Relaxed structures: ThPo2Br2

In ThPo2Br2, one Br atom in 12 was replaced by S or Se. All runs used one cell of 30 atoms, in which the atoms and the lattice relaxed.

ThPo2Br2 (C2/m), relaxed in r2SCAN:
{"group": "C2/m", "cell": {"a": 7.355, "b": 14.561, "c": 7.576, "beta": 114.34}, "sites": [["Br", "8j", 0.2095, 0.217, 0.7562], ["Po", "4i", 0.1222, 0.5, 0.8654], ["Po", "4i", 0.1317, 0, 0.3704], ["Th", "4g", 0, 0.1481, 0]]}

S substituting for Br in ThPo2Br2 (C2/m), 1 in 12, relaxed in PBEsol:
30
Lattice="-0.3139 -7.2243 -6.6324 -0.3496 7.2331 -6.6401 10.4657 -0.0226 -6.6123" pbc="T T T"
Po 9.533 0.036 -17.397
Po 6.768 0.01 -15.806
Br 8.805 -3.058 -14.937
Br 8.839 3.081 -14.889
Po 4.197 0 -14.197
Th 6.542 -2.161 -13.273
Th 6.523 2.151 -13.265
Po 1.677 0.016 -12.32
Po 8.864 0 -12.332
Br 7.877 -4.09 -11.638
Br 4.247 -3.086 -11.625
Br 4.252 3.066 -11.615
Br 7.824 4.135 -11.618
Po 6.289 -0.013 -10.73
Po 3.524 -0.034 -9.136
Br 5.565 -3.155 -8.294
Br 5.554 3.065 -8.266
Br 1.987 4.155 -8.238
S 1.879 -4.112 -8.121
Po 0.927 -0.003 -7.579
Po 8.188 0.012 -7.506
Th -0.198 -4.95 -6.708
Th 3.155 -2.338 -6.707
Th 3.26 2.138 -6.613
Th -0.323 5.079 -6.614
Po 5.557 -0.068 -5.771
Br 0.981 3.1 -4.957
Br 0.975 -3.1 -4.854
Po 3.007 -0.041 -4.157
Po 0.293 -0.018 -2.495

S substituting for Br in ThPo2Br2 (C2/m), 1 in 12, relaxed in r2SCAN:
30
Lattice="-0.3691 -7.355 -6.7944 -0.4094 7.3619 -6.8001 10.5851 -0.0269 -6.6881" pbc="T T T"
Po 9.552 0.024 -17.775
Po 6.761 0.002 -16.083
Br 8.838 -3.16 -15.212
Br 8.866 3.176 -15.16
Po 4.193 -0.011 -14.476
Th 6.551 -2.199 -13.536
Th 6.522 2.176 -13.532
Po 1.571 0.007 -12.616
Po 8.874 -0.002 -12.582
Br 7.907 -4.13 -11.867
Br 4.226 -3.193 -11.883
Br 4.22 3.154 -11.875
Br 7.851 4.162 -11.846
Po 6.305 -0.016 -10.983
Po 3.511 -0.031 -9.289
Br 5.599 -3.256 -8.436
Br 5.583 3.163 -8.41
Br 1.951 4.185 -8.407
S 1.854 -4.146 -8.27
Po 0.92 0.001 -7.732
Po 8.308 0.011 -7.593
Th -0.239 -5.036 -6.87
Th 3.152 -2.38 -6.848
Th 3.262 2.174 -6.751
Th -0.386 5.173 -6.77
Po 5.563 -0.062 -5.897
Br 0.946 3.186 -5.09
Br 0.949 -3.189 -4.975
Po 3.023 -0.038 -4.284
Po 0.285 -0.018 -2.501

Se substituting for Br in ThPo2Br2 (C2/m), 1 in 12, relaxed in PBEsol:
30
Lattice="-0.3275 -7.2371 -6.6404 -0.3494 7.2375 -6.6399 10.4691 -0.0163 -6.606" pbc="T T T"
Po 9.524 0.023 -17.393
Po 6.763 0.007 -15.792
Br 8.787 -3.072 -14.924
Br 8.845 3.072 -14.881
Po 4.19 0.005 -14.189
Th 6.525 -2.17 -13.264
Th 6.522 2.155 -13.259
Po 1.655 0.004 -12.334
Po 8.854 -0.007 -12.332
Br 7.864 -4.096 -11.624
Br 4.228 -3.098 -11.62
Br 4.248 3.068 -11.611
Br 7.819 4.141 -11.614
Po 6.281 -0.013 -10.729
Po 3.519 -0.024 -9.132
Se 1.936 -4.16 -8.26
Br 5.6 -3.118 -8.268
Br 5.55 3.074 -8.259
Br 1.983 4.164 -8.245
Po 0.927 -0.006 -7.573
Po 8.175 0.014 -7.496
Th -0.232 -4.981 -6.708
Th 3.186 -2.305 -6.686
Th 3.252 2.148 -6.613
Th -0.334 5.081 -6.622
Po 5.556 -0.043 -5.741
Br 0.954 3.087 -4.983
Br 0.976 -3.113 -4.892
Po 2.992 -0.028 -4.145
Po 0.269 -0.027 -2.501

Se substituting for Br in ThPo2Br2 (C2/m), 1 in 12, relaxed in r2SCAN:
30
Lattice="-0.3797 -7.3701 -6.81 -0.4053 7.3639 -6.8022 10.5976 -0.0224 -6.6924" pbc="T T T"
Po 9.553 0.005 -17.791
Po 6.767 -0.007 -16.084
Br 8.827 -3.177 -15.217
Br 8.887 3.163 -15.163
Po 4.2 -0.013 -14.482
Th 6.545 -2.213 -13.541
Th 6.532 2.177 -13.539
Po 1.553 -0.008 -12.64
Po 8.876 -0.013 -12.597
Br 7.905 -4.141 -11.868
Br 4.216 -3.207 -11.892
Br 4.228 3.151 -11.881
Br 7.861 4.162 -11.857
Po 6.306 -0.019 -10.993
Po 3.516 -0.022 -9.291
Se 1.907 -4.192 -8.417
Br 5.642 -3.22 -8.424
Br 5.588 3.171 -8.406
Br 1.953 4.192 -8.422
Po 0.928 -0.004 -7.733
Po 8.303 0.007 -7.594
Th -0.274 -5.068 -6.879
Th 3.189 -2.353 -6.835
Th 3.261 2.182 -6.755
Th -0.392 5.171 -6.782
Po 5.571 -0.041 -5.874
Br 0.928 3.173 -5.115
Br 0.952 -3.204 -5.016
Po 3.008 -0.031 -4.279
Po 0.255 -0.029 -2.509
